Relaxed surfaces of InTl2CdHgTa3O14 (C2/c)

Miller indices refer to the conventional cell with roughly a = 12.7 Å, b = 7.4 Å, c = 12.7 Å, beta = 110.2°. A slab's termination, or an adsorbate's site, needn't be the most stable one. Unless it was free, the lattice is the bulk crystal's, which may come from another functional.

A (010) slab (6 Cd, 6 Hg, 6 In, 84 O, 18 Ta and 12 Tl atoms), relaxed in r2SCAN with the first 68 atoms held:
132
Lattice="12.6454 0 0 -4.4455 12.0177 0 0 0 29.7871" pbc="T T F"
O 10.13 2.592 12.413
O 4.393 9.426 12.413
O 0.163 2.748 12.61
O 1.714 9.27 12.61
O 8.269 0.826 12.897
O 6.254 11.191 12.897
Tl 0 0 13.016
Tl 6.323 0 13.016
Ta 8.342 3.009 12.973
O 2.093 4.937 12.976
In -2.223 6.009 13.016
In 4.1 6.009 13.016
O -0.216 7.081 12.976
Ta 6.181 9.009 12.973
O 1.946 0.826 13.135
Ta 2.019 3.009 13.058
O 8.416 4.937 13.056
O 6.107 7.081 13.056
Ta -0.142 9.009 13.058
O -0.069 11.191 13.135
O 6.486 2.748 13.422
O 8.037 9.27 13.422
O 3.807 2.592 13.619
O -1.93 9.426 13.619
O 5.084 4.961 14.541
O 9.438 7.056 14.541
Tl 9.484 0 14.813
O 8.918 2.856 14.826
O -1.076 5.076 14.755
Cd 7.261 6.009 14.839
O 2.953 6.942 14.755
O 5.604 9.161 14.826
Cd 3.161 0 14.948
Hg -1.111 3.004 14.894
Ta 5.211 3.004 14.894
Ta -3.334 9.013 14.894
Hg 2.989 9.013 14.894
O 11.499 0.933 15.032
O 1.505 3.152 14.961
Tl 0.939 6.009 14.974
O 0.373 8.865 14.961
O 3.024 11.084 15.032
O 5.338 1.048 15.246
O -3.461 10.97 15.246
O 6.615 3.417 16.168
O 7.907 8.601 16.168
O 3.937 3.261 16.365
O -2.06 8.757 16.365
O 2.007 1.072 16.731
Ta 8.403 3 16.729
O 8.477 5.183 16.652
O 6.046 6.835 16.652
Ta 6.119 9.018 16.729
O -0.13 10.946 16.731
In 0 0 16.771
In 6.323 0 16.771
O 8.329 1.072 16.811
Ta 2.081 3 16.814
Tl -2.223 6.009 16.771
Tl 4.1 6.009 16.771
Ta -0.204 9.018 16.814
O 6.193 10.946 16.811
O 2.154 5.183 16.89
O -0.277 6.835 16.89
O 10.26 3.261 17.178
O 4.263 8.757 17.178
O 0.293 3.417 17.374
O 1.585 8.601 17.374
O 1.583 3.276 7.316
O 6.794 8.782 7.798
Ta 2.027 3.172 8.982
O 3.914 3.615 8.975
O 1.675 1.136 9.24
Ta 5.937 9.024 9.287
In 12.572 0.106 9.521
O 5.812 6.896 9.486
O 3.988 9.003 9.466
O 6.405 10.927 9.509
O 1.975 5.274 9.575
Tl 4.008 5.801 9.574
O 0.199 3.462 9.823
O 11.174 1.38 10.432
O 2.988 11.08 10.939
O 5.02 0.855 11.022
Hg 5.043 2.915 10.977
O -3.331 11.097 11.02
Cd 9.491 0.001 11.079
Tl 3.025 0.229 11.134
Tl 7.147 6.302 11.136
O 6.784 8.786 11.077
Hg -3.065 8.951 11.108
Ta -0.973 3.124 11.18
Ta 3.051 9.227 11.171
O 2.523 2.748 11.266
Cd 0.931 6.019 11.282
O -0.744 9.157 11.282
O 5.298 4.974 11.423
O 9.172 6.915 11.356
O -1.338 4.959 11.476
O 3.137 7.195 11.479
O 11.683 1.186 18.309
O 2.762 10.967 18.311
O 5.072 0.906 18.431
O -3.247 10.983 18.364
Cd 9.477 0.01 18.505
O 7.801 3.148 18.505
O 6.623 8.757 18.521
Ta -1.049 3.218 18.617
Ta 3.127 9.133 18.608
Tl 3.048 0.293 18.651
O 2.684 2.778 18.711
Hg 5.48 2.942 18.679
Cd 0.946 6.01 18.708
Tl 7.125 6.238 18.654
O -1.112 5.071 18.848
O 5.215 5.089 18.768
O 9.12 6.864 18.765
Hg 9.143 8.924 18.81
O 2.628 7.389 19.355
O 4.299 9.471 19.964
O 6.075 11.283 20.212
Tl 8.108 11.81 20.213
O 1.712 0.887 20.301
O -0.112 2.994 20.321
O 2.305 4.918 20.278
In 4.027 6.115 20.266
Ta 1.837 3.015 20.5
O 5.775 7.145 20.547
Ta 6.127 9.181 20.805
O 8.014 9.624 20.812
O 2.694 2.773 21.989
O 5.683 9.285 22.471

A (010) slab (10 Cd, 10 Hg, 10 In, 140 O, 30 Ta and 20 Tl atoms), relaxed in r2SCAN with the first 84 atoms held:
220
Lattice="12.6454 0 0 -4.4455 12.0177 0 0 0 37.2979" pbc="T T F"
Cd 3.161 0 14.948
O 11.499 0.933 15.032
O 1.505 3.152 14.961
Tl 0.939 6.009 14.974
O 0.373 8.865 14.961
O 3.024 11.084 15.032
O 5.338 1.048 15.246
O -3.461 10.97 15.246
O 6.615 3.417 16.168
O 7.907 8.601 16.168
O 3.937 3.261 16.365
O -2.06 8.757 16.365
O 2.007 1.072 16.731
Ta 8.403 3 16.729
O 8.477 5.183 16.652
O 6.046 6.835 16.652
Ta 6.119 9.018 16.729
O -0.13 10.946 16.731
In 0 0 16.771
In 6.323 0 16.771
O 8.329 1.072 16.811
Ta 2.081 3 16.814
Tl -2.223 6.009 16.771
Tl 4.1 6.009 16.771
Ta -0.204 9.018 16.814
O 6.193 10.946 16.811
O 2.154 5.183 16.89
O -0.277 6.835 16.89
O 10.26 3.261 17.178
O 4.263 8.757 17.178
O 0.293 3.417 17.374
O 1.585 8.601 17.374
O 11.661 1.048 18.297
O 2.861 10.97 18.297
O 5.176 0.933 18.51
O -3.299 11.084 18.51
Cd 9.484 0 18.595
Ta -1.111 3.004 18.649
Hg 5.211 3.004 18.649
O 7.827 3.152 18.582
Tl 7.261 6.009 18.568
O 6.695 8.865 18.582
Hg -3.334 9.013 18.649
Ta 2.989 9.013 18.649
Tl 3.161 0 18.73
O 2.595 2.856 18.716
Cd 0.939 6.009 18.703
O -0.718 9.161 18.716
O 5.247 5.076 18.788
O 9.276 6.942 18.788
O -1.239 4.961 19.001
O 3.116 7.056 19.001
O 10.13 2.592 19.924
O 4.393 9.426 19.924
O 0.163 2.748 20.12
O 1.714 9.27 20.12
O 8.269 0.826 20.408
O 6.254 11.191 20.408
Tl 0 0 20.527
Tl 6.323 0 20.527
Ta 8.342 3.009 20.484
O 2.093 4.937 20.487
In -2.223 6.009 20.527
In 4.1 6.009 20.527
O -0.216 7.081 20.487
Ta 6.181 9.009 20.484
O 1.946 0.826 20.646
Ta 2.019 3.009 20.569
O 8.416 4.937 20.567
O 6.107 7.081 20.567
Ta -0.142 9.009 20.569
O -0.069 11.191 20.646
O 6.486 2.748 20.933
O 8.037 9.27 20.933
O 3.807 2.592 21.129
O -1.93 9.426 21.129
O 5.084 4.961 22.052
O 9.438 7.056 22.052
Tl 9.484 0 22.324
O 8.918 2.856 22.337
O -1.076 5.076 22.266
Cd 7.261 6.009 22.35
O 2.953 6.942 22.266
O 5.604 9.161 22.337
O 1.507 3.222 7.332
O 6.955 8.673 7.861
Ta 1.901 3.157 9.01
O 3.808 3.559 9.005
O 1.596 1.062 9.246
Ta 5.961 8.974 9.251
O 3.978 8.982 9.357
O 6.316 10.89 9.408
O 5.766 6.851 9.522
In 12.452 0.076 9.555
O 1.89 5.217 9.639
Tl 3.957 5.736 9.604
O 0.001 3.377 9.762
O 11.152 1.263 10.633
Tl 2.854 0.141 11.015
Hg 4.979 2.857 10.964
O 3.075 11.072 11.024
Cd 9.475 0.003 11.135
O 4.908 0.793 11.128
O 6.701 8.798 11.08
Hg -3.3 8.998 11.093
Ta 3.142 9.129 11.083
O -3.618 11.109 11.126
O 2.424 2.634 11.216
Ta -1.115 3.11 11.181
Tl 7.052 6.218 11.234
O -1.08 9.925 11.229
Cd 0.845 6.068 11.309
O 9.083 6.953 11.31
O 3.255 7.149 11.446
O 5.222 4.917 11.452
O -1.254 4.966 11.588
O 9.554 2.991 11.664
O 1.4 9.051 11.756
O 4.311 9.346 12.528
O 0.005 2.642 12.617
Tl 6.374 0.072 12.746
O -0.424 7.297 12.696
Ta -0.258 9.273 12.802
O 2.064 4.88 12.933
In 10.355 6.147 12.908
O 6.254 11.16 12.943
O 8.339 0.954 12.991
Ta 2.002 2.941 12.991
In 4.045 5.973 13.041
Ta 6.188 9.034 12.987
Ta 8.341 3.039 13.106
O 8.244 4.955 13.054
O 6.019 7.11 13.141
O 1.944 0.8 13.226
O 6.468 2.807 13.303
Tl 8.248 11.878 13.267
O 8.025 9.213 13.442
O 0.247 11.052 13.436
O 3.788 2.657 13.603
O -1.978 9.431 13.648
O 9.419 7.028 14.548
O 5.04 4.955 14.603
O -1.027 5.149 14.7
O 2.883 6.943 14.704
O 9.085 2.935 14.801
O 5.604 9.207 14.836
Hg -1.007 3.047 14.946
Ta 5.186 2.973 14.878
Cd 7.198 5.986 14.865
Ta 9.331 8.948 14.907
Hg 2.854 9.029 14.873
Tl 5.039 11.918 14.851
Ta 5.231 2.939 22.39
Hg 11.399 3.02 22.425
Tl 0.939 5.909 22.446
Ta 9.286 8.981 22.42
Hg 3.093 9.056 22.352
Cd -1.347 11.995 22.433
O 1.504 3.198 22.462
O 0.54 8.943 22.497
O 11.428 0.935 22.594
O 3.073 11.158 22.597
O 5.319 1.019 22.75
O -3.506 10.964 22.695
O 6.567 3.422 23.65
O 7.888 8.666 23.695
O 3.926 3.204 23.856
O 8.793 5.043 23.862
Tl 4.148 5.869 24.031
O -2.077 8.816 23.995
O 6.043 6.809 24.072
O 1.919 1.101 24.156
Ta -0.205 9.047 24.192
O -0.302 10.964 24.244
Ta 2.088 3.025 24.311
O -0.207 6.963 24.307
Ta 6.101 8.95 24.307
In 8.145 11.982 24.257
In 6.255 0.138 24.39
O 2.154 5.151 24.355
O 6.164 10.889 24.365
Ta 8.287 3.264 24.496
O 8.122 1.288 24.602
Tl -2.172 6.081 24.552
O 4.105 8.651 24.681
O 0.211 3.337 24.77
O 9.945 3.043 25.541
O 1.008 9 25.634
O 2.845 10.975 25.71
O -3.323 10.926 25.846
O 11.8 1.14 25.852
Cd 9.391 0.059 25.989
O 4.984 0.945 25.988
Tl 2.952 0.209 26.064
O 7.465 3.916 26.069
O 6.524 8.643 26.082
Ta 2.985 9.119 26.117
O 2.601 2.789 26.218
Hg 5.245 2.989 26.205
Ta -0.958 3.12 26.215
O 4.928 5.1 26.172
Cd 0.93 6.012 26.163
O 9.008 6.802 26.17
O -1.025 5.063 26.274
Tl 6.954 6.15 26.283
Hg 9.079 8.866 26.334
O 2.607 7.272 26.665
O 4.101 9.386 27.536
In 3.906 6.085 27.743
O 5.99 11.226 27.659
Tl 8.057 11.745 27.693
O 1.666 0.842 27.776
O -0.122 2.973 27.94
O 2.216 4.881 27.89
Ta 1.862 2.965 28.046
O 5.696 7.071 28.052
Ta 6.001 9.166 28.288
O 7.908 9.568 28.293
O 2.855 2.664 29.437
O 5.607 9.231 29.966

A (010) slab (6 Cd, 6 Hg, 6 In, 84 O, 18 Ta and 12 Tl atoms), relaxed in r2SCAN with the first 44 atoms held:
132
Lattice="12.6454 0 0 -4.4455 12.0177 0 0 0 25.2435" pbc="T T F"
O 5.084 4.961 11.205
O 9.438 7.056 11.205
O -1.076 5.076 11.419
O 2.953 6.942 11.419
Tl 9.484 0 11.477
O 8.918 2.856 11.49
Cd 7.261 6.009 11.503
O 5.604 9.161 11.49
Cd 3.161 0 11.612
Hg -1.111 3.004 11.558
Ta 5.211 3.004 11.558
O 1.505 3.152 11.625
Tl 0.939 6.009 11.638
O 0.373 8.865 11.625
Ta -3.334 9.013 11.558
Hg 2.989 9.013 11.558
O 11.499 0.933 11.696
O 3.024 11.084 11.696
O 5.338 1.048 11.91
O -3.461 10.97 11.91
O 6.615 3.417 12.833
O 7.907 8.601 12.833
O 3.937 3.261 13.029
O -2.06 8.757 13.029
O 8.477 5.183 13.316
O 6.046 6.835 13.316
In 0 0 13.435
In 6.323 0 13.435
O 2.007 1.072 13.395
Ta 8.403 3 13.393
Tl -2.223 6.009 13.435
Tl 4.1 6.009 13.435
Ta 6.119 9.018 13.393
O -0.13 10.946 13.395
O 8.329 1.072 13.475
Ta 2.081 3 13.478
Ta -0.204 9.018 13.478
O 6.193 10.946 13.475
O 2.154 5.183 13.554
O -0.277 6.835 13.554
O 10.26 3.261 13.842
O 4.263 8.757 13.842
O 0.293 3.417 14.038
O 1.585 8.601 14.038
O -0.304 4.451 6.937
O 2.181 7.567 6.937
O 10.818 1.563 7.111
O 3.705 10.455 7.111
Cd 9.484 0 7.717
Cd 0.939 6.009 7.745
Hg 5.162 3.043 7.802
O 7.801 3.323 7.752
O 6.721 8.695 7.752
Hg -3.284 8.975 7.802
O 5.12 0.947 7.945
O 2.564 2.402 7.881
Ta -1.075 3.066 7.859
Ta 2.952 8.952 7.859
O -0.687 9.615 7.881
O -3.243 11.071 7.945
O 5.289 5.165 7.984
O 9.233 6.853 7.984
Tl 7.261 6.009 8.056
Tl 3.161 0 8.15
O 10.29 3.808 9.005
O 4.233 8.21 9.005
O 0.121 2.578 9.191
O 1.757 9.44 9.191
O 2.265 4.931 9.348
O -0.388 7.087 9.348
O 8.366 0.939 9.504
Ta 8.288 3.072 9.486
Ta 6.235 8.946 9.486
O 6.156 11.079 9.504
Ta 2.09 2.943 9.571
Ta -0.213 9.075 9.571
In 10.327 5.96 9.714
In 4.196 6.057 9.714
Tl 6.262 0.198 9.834
Tl 8.26 11.82 9.834
O 8.258 4.976 9.872
O 6.265 7.041 9.872
O 1.915 0.864 10.007
O -0.038 11.153 10.007
O 6.503 2.792 10.093
O 8.019 9.226 10.093
O 3.826 2.643 10.262
O -1.949 9.375 10.262
O 5.216 1.059 15.019
O 11.795 1.081 14.97
O 2.728 10.937 14.97
O -3.339 10.959 15.019
Tl 7.261 6.009 15.055
Tl 3.161 0 15.31
O 7.849 3.509 15.282
O 6.674 8.509 15.282
Cd 9.484 0 15.42
O 2.792 2.82 15.377
Ta 11.526 2.984 15.416
Hg 5.247 3.084 15.416
Cd 0.939 6.009 15.397
Hg 9.276 8.934 15.416
Ta 2.996 9.034 15.416
O -0.915 9.197 15.377
O -1.275 4.955 15.492
O 3.152 7.063 15.492
O 5.345 5.17 15.58
O 9.178 6.848 15.58
O 10.082 2.393 16.51
O 4.44 9.625 16.51
Tl 6.267 0.136 16.918
O 1.813 0.875 16.915
O 8.122 0.954 16.95
O 0.064 11.142 16.915
O 6.401 11.064 16.95
Tl -4.39 11.882 16.918
O 0.06 3.05 16.984
In -2.185 5.942 17.049
In 4.062 6.075 17.049
O 1.817 8.968 16.984
Ta 1.998 3.043 17.131
Ta 8.261 3.048 17.07
O 2.313 4.985 17.054
O -0.436 7.032 17.054
Ta -0.121 8.975 17.131
Ta 6.262 8.969 17.07
O 6.573 2.916 17.698
O 9.017 4.682 17.733
O 5.505 7.335 17.733
O 7.95 9.102 17.698
O 2.95 2.722 18.554
O -1.073 9.296 18.554

A (010) slab (10 Cd, 10 Hg, 10 In, 140 O, 30 Ta and 20 Tl atoms), relaxed in r2SCAN with the first 88 atoms held:
220
Lattice="12.6454 0 0 -4.4455 12.0177 0 0 0 32.7543" pbc="T T F"
O 6.615 3.417 12.833
O 7.907 8.601 12.833
O 3.937 3.261 13.029
O -2.06 8.757 13.029
O 8.477 5.183 13.316
O 6.046 6.835 13.316
In 0 0 13.435
In 6.323 0 13.435
O 2.007 1.072 13.395
Ta 8.403 3 13.393
Tl -2.223 6.009 13.435
Tl 4.1 6.009 13.435
Ta 6.119 9.018 13.393
O -0.13 10.946 13.395
O 8.329 1.072 13.475
Ta 2.081 3 13.478
Ta -0.204 9.018 13.478
O 6.193 10.946 13.475
O 2.154 5.183 13.554
O -0.277 6.835 13.554
O 10.26 3.261 13.842
O 4.263 8.757 13.842
O 0.293 3.417 14.038
O 1.585 8.601 14.038
O 11.661 1.048 14.961
O 2.861 10.97 14.961
O 5.176 0.933 15.174
O 7.827 3.152 15.246
Tl 7.261 6.009 15.232
O 6.695 8.865 15.246
O -3.299 11.084 15.174
Cd 9.484 0 15.259
Ta -1.111 3.004 15.313
Hg 5.211 3.004 15.313
Hg -3.334 9.013 15.313
Ta 2.989 9.013 15.313
Tl 3.161 0 15.394
O 2.595 2.856 15.38
Cd 0.939 6.009 15.367
O -0.718 9.161 15.38
O 5.247 5.076 15.452
O 9.276 6.942 15.452
O -1.239 4.961 15.665
O 3.116 7.056 15.665
O 10.13 2.592 16.588
O 4.393 9.426 16.588
O 0.163 2.748 16.784
O 1.714 9.27 16.784
O 8.269 0.826 17.072
Ta 8.342 3.009 17.148
Ta 6.181 9.009 17.148
O 6.254 11.191 17.072
Tl 0 0 17.191
Tl 6.323 0 17.191
Ta 2.019 3.009 17.233
O 2.093 4.937 17.151
O 8.416 4.937 17.231
In -2.223 6.009 17.191
In 4.1 6.009 17.191
O -0.216 7.081 17.151
O 6.107 7.081 17.231
Ta -0.142 9.009 17.233
O 1.946 0.826 17.31
O -0.069 11.191 17.31
O 6.486 2.748 17.597
O 8.037 9.27 17.597
O 3.807 2.592 17.794
O -1.93 9.426 17.794
O 5.084 4.961 18.716
O 9.438 7.056 18.716
O -1.076 5.076 18.93
O 2.953 6.942 18.93
Tl 9.484 0 18.988
O 8.918 2.856 19.001
Cd 7.261 6.009 19.014
O 5.604 9.161 19.001
Cd 3.161 0 19.123
Hg -1.111 3.004 19.068
Ta 5.211 3.004 19.068
O 1.505 3.152 19.136
Tl 0.939 6.009 19.149
O 0.373 8.865 19.136
Ta -3.334 9.013 19.068
Hg 2.989 9.013 19.068
O 11.499 0.933 19.207
O 3.024 11.084 19.207
O 5.338 1.048 19.421
O -3.461 10.97 19.421
O -0.288 4.428 6.919
O 2.166 7.589 6.919
O 10.809 1.571 7.117
O 3.714 10.447 7.117
Cd 9.484 0 7.736
Cd 0.939 6.009 7.714
Hg 5.221 3.04 7.834
O 7.818 3.507 7.799
O 6.705 8.51 7.799
Hg 9.302 8.977 7.834
O 2.574 2.235 7.885
Ta -1.069 3.065 7.862
Ta 2.946 8.953 7.862
O -0.696 9.783 7.885
O 5.204 0.956 8.007
O 5.28 5.151 8.019
O 9.243 6.866 8.019
O -3.326 11.062 8.007
Tl 7.261 6.009 8.124
Tl 3.161 0 8.228
O 10.31 3.83 9.01
O 4.213 8.188 9.01
O 0.138 2.576 9.19
O 2.318 4.859 9.212
O -0.441 7.158 9.212
O 1.739 9.441 9.19
O 8.398 1.031 9.478
Ta 2.115 2.914 9.549
Ta 8.317 3.125 9.522
Ta 6.205 8.893 9.522
Ta -0.237 9.103 9.549
O 6.124 10.987 9.478
In 4.179 6.024 9.698
In 10.344 5.993 9.698
Tl 6.25 0.243 9.86
Tl 8.272 11.775 9.86
O 8.316 5.031 9.989
O 6.207 6.986 9.989
O 1.93 0.87 10.099
O 6.529 2.909 10.135
O 7.994 9.108 10.135
O -0.053 11.148 10.099
O 3.859 2.662 10.25
O -1.982 9.356 10.25
O 4.971 4.997 11.33
O -0.974 5.123 11.308
O 2.851 6.895 11.308
O 9.551 7.02 11.33
Tl 9.484 0 11.457
O 9.012 2.843 11.492
Hg -1.065 3.005 11.535
Hg 2.942 9.013 11.535
O 5.51 9.175 11.492
O 11.507 0.869 11.606
Ta 5.202 3.086 11.573
O 1.536 3.264 11.581
Cd 7.261 6.009 11.648
O 0.341 8.753 11.581
Ta 9.321 8.931 11.573
O 3.015 11.149 11.606
Cd 3.161 0 11.723
Tl 0.939 6.009 11.704
O 5.398 1.104 11.914
O -3.521 10.914 11.914
O 6.641 3.389 20.363
O 7.882 8.628 20.363
O 3.953 3.302 20.523
O -2.076 8.716 20.523
O 8.557 5.186 20.705
O 5.965 6.832 20.705
In 6.311 0.02 20.945
O 2.028 1.063 20.887
Ta 8.477 2.994 20.889
Tl -2.152 5.987 20.891
Tl 4.029 6.03 20.891
Ta 6.046 9.023 20.889
O -0.15 10.954 20.887
In -4.434 11.998 20.945
Ta 2.097 2.982 21.009
O 2.119 5.164 21.032
O -0.242 6.854 21.032
Ta -0.22 9.035 21.009
O 8.265 1.125 21.148
O 6.257 10.893 21.148
O 10.311 3.1 21.375
O 4.211 8.918 21.375
O 0.399 3.313 21.739
O 1.478 8.704 21.739
Tl 7.261 6.009 22.435
O 5.2 1.05 22.539
O 11.811 1.048 22.534
O -3.323 10.968 22.539
O 2.711 10.97 22.534
Tl 3.161 0 22.821
O 7.931 3.618 22.771
O 6.591 8.399 22.771
O 2.859 2.784 22.878
Hg 5.291 3.09 22.864
Cd 0.939 6.009 22.885
Hg 9.232 8.928 22.864
O -0.981 9.233 22.878
Cd 9.484 0 23.037
Ta 11.532 2.932 23.021
O -1.303 4.903 22.959
O 5.34 5.185 22.982
O 9.182 6.833 22.982
O 3.18 7.114 22.959
Ta 2.991 9.086 23.021
O 10.079 2.371 24.103
O 4.444 9.647 24.103
Tl 6.237 0.158 24.438
O 1.827 0.882 24.434
O 0.05 11.136 24.434
Tl -4.36 11.86 24.438
O 8.067 1.022 24.495
O 2.312 4.981 24.476
In -2.199 5.972 24.487
In 4.076 6.045 24.487
O -0.434 7.036 24.476
O 6.456 10.996 24.495
O 0.07 3.039 24.571
Ta 2.019 3.032 24.614
Ta 8.252 3.122 24.571
Ta 6.27 8.896 24.571
Ta -0.142 8.986 24.614
O 1.807 8.978 24.571
O 6.551 3.078 25.159
O 7.972 8.94 25.159
O 9.046 4.721 25.252
O 5.477 7.297 25.252
O 2.999 2.775 26.028
O -1.121 9.243 26.028
